Relaxed structures from a DFT study of one Ag atom on free-standing monolayer 1H-MoS2 with two S vacancies, one in each face and as close as they can be, at 2% biaxial tension

They can include metastable forms and reference structures, such as a clean host or a free molecule. Learned potentials proposed many of the starting structures, and made any amorphous part.

A slab (AgMo27S52, net moment 1 μB), relaxed in r2SCAN+rVV10:
80
Lattice="14.5613 8.407 0 -14.5613 8.407 0 0 0 17" pbc="T T F"
S -1.571 2.741 6.636
S -4.827 2.791 6.644
S -6.461 5.599 6.642
S -3.217 5.586 6.64
S 0.017 5.569 6.649
S 3.243 5.561 6.645
S 6.496 5.591 6.643
S -8.105 8.401 6.645
S -4.84 8.404 6.642
S -1.6 8.394 6.642
S 1.639 8.385 6.642
S 4.878 8.387 6.642
S 8.139 8.4 6.643
S -9.709 11.186 6.646
S -6.452 11.203 6.643
S -3.198 11.22 6.643
S 0.023 11.204 6.644
S 3.249 11.201 6.64
S 6.489 11.198 6.642
S -4.805 14.017 6.647
S 1.608 14.048 6.637
S 4.851 14.011 6.649
S 1.579 2.689 6.653
S -11.425 8.397 6.654
S 11.449 8.418 6.662
S -1.529 14.077 6.661
Mo -1.494 0.948 8.19
Mo -6.453 3.728 8.177
Mo -3.211 3.718 8.18
Mo 0.01 3.688 8.188
Mo 3.233 3.687 8.184
Mo -8.086 6.532 8.178
Mo -4.837 6.53 8.175
Mo -1.601 6.52 8.177
Mo 1.634 6.512 8.178
Mo 4.869 6.513 8.176
Mo 8.125 6.53 8.177
Mo -13.056 9.258 8.199
Mo -9.733 9.33 8.184
Mo -6.468 9.333 8.176
Mo -3.215 9.341 8.176
Mo 0.021 9.327 8.177
Mo 3.257 9.326 8.175
Mo 6.503 9.326 8.176
Mo 9.76 9.34 8.181
Mo -8.077 12.128 8.178
Mo -4.824 12.144 8.177
Mo 1.634 12.14 8.179
Mo 4.865 12.134 8.177
Mo -1.574 12.154 8.181
Mo 3.217 14.946 8.188
Mo -3.174 14.958 8.183
Mo 0.089 15.009 8.189
S 1.594 2.709 9.724
S -4.832 2.795 9.712
S -1.587 2.755 9.733
S -6.459 5.599 9.71
S -3.22 5.59 9.713
S 0.016 5.579 9.714
S 3.247 5.568 9.712
S 6.496 5.592 9.71
S -11.401 8.399 9.723
S -8.097 8.401 9.712
S -4.84 8.404 9.708
S -1.601 8.395 9.71
S 1.64 8.387 9.711
S 4.878 8.387 9.708
S 8.133 8.399 9.711
S 11.435 8.419 9.708
S -9.701 11.191 9.715
S -6.451 11.202 9.71
S -3.202 11.216 9.711
S 0.024 11.197 9.711
S 3.251 11.197 9.713
S 6.489 11.197 9.71
S -4.811 14.014 9.711
S 1.611 14.028 9.731
S 4.859 14.005 9.713
S -1.535 14.064 9.708
Ag -0.016 16.781 10.364

A slab (AgMo27S52, net moment 1 μB), relaxed in r2SCAN+rVV10:
80
Lattice="14.5613 8.407 0 -14.5613 8.407 0 0 0 17" pbc="T T F"
S 1.566 3.001 6.897
S 3.187 5.811 6.9
S -11.179 8.263 6.897
S -7.935 8.261 6.9
S -1.645 2.733 6.957
S 4.632 2.674 7.035
S -6.427 5.518 6.96
S 6.408 5.55 6.978
S -3.24 5.572 6.966
S 9.668 5.582 6.979
S -0.055 5.663 6.968
S -4.831 8.377 6.971
S -1.649 8.432 6.963
S 4.839 8.442 6.971
S 8.069 8.361 6.971
S 11.33 8.381 6.964
S 1.565 8.489 6.96
S 9.706 11.147 6.973
S -6.551 11.182 6.978
S -3.286 11.215 6.971
S -0.055 11.239 6.973
S 3.205 11.222 6.967
S 6.477 11.17 6.963
S 4.876 13.935 6.969
S -1.638 14.029 6.964
S 1.545 14.023 6.958
Ag 0.615 0.354 7.188
Mo 2.753 1.589 8.477
Mo -3.249 3.694 8.505
Mo 6.363 3.674 8.502
Mo -0.106 3.783 8.495
Mo 3.101 4.083 8.494
Mo -8.021 6.446 8.501
Mo -4.843 6.492 8.504
Mo 8.038 6.498 8.508
Mo 11.306 6.527 8.51
Mo -1.654 6.568 8.503
Mo 1.572 6.645 8.501
Mo 4.817 6.58 8.505
Mo -9.475 9.051 8.494
Mo -6.454 9.289 8.505
Mo -3.252 9.346 8.508
Mo 6.468 9.325 8.508
Mo 9.69 9.282 8.515
Mo 12.872 9.298 8.505
Mo -0.05 9.383 8.507
Mo 3.201 9.374 8.505
Mo -4.915 12.119 8.508
Mo 4.86 12.097 8.503
Mo 8.101 12.079 8.507
Mo -1.678 12.158 8.515
Mo 1.574 12.153 8.506
Mo 3.223 14.831 8.495
Mo -0.073 14.905 8.506
S -1.635 2.737 10.038
S 4.627 2.672 9.956
S 1.558 2.96 10.042
S -6.43 5.522 10.049
S 6.404 5.545 10.033
S -3.24 5.573 10.041
S 9.665 5.58 10.039
S -0.052 5.653 10.029
S -11.219 8.276 10.042
S -4.835 8.375 10.041
S -1.648 8.427 10.05
S 4.836 8.439 10.041
S 8.064 8.358 10.048
S 1.567 8.484 10.049
S -6.557 11.181 10.033
S -3.291 11.211 10.048
S -0.049 11.238 10.044
S 3.206 11.222 10.042
S 6.474 11.173 10.05
S 9.708 11.153 10.044
S 4.87 13.943 10.029
S 1.553 14.03 10.039
S 3.182 5.796 10.102
S -7.95 8.265 10.102
S 11.332 8.376 10.062
S -1.642 14.032 10.062
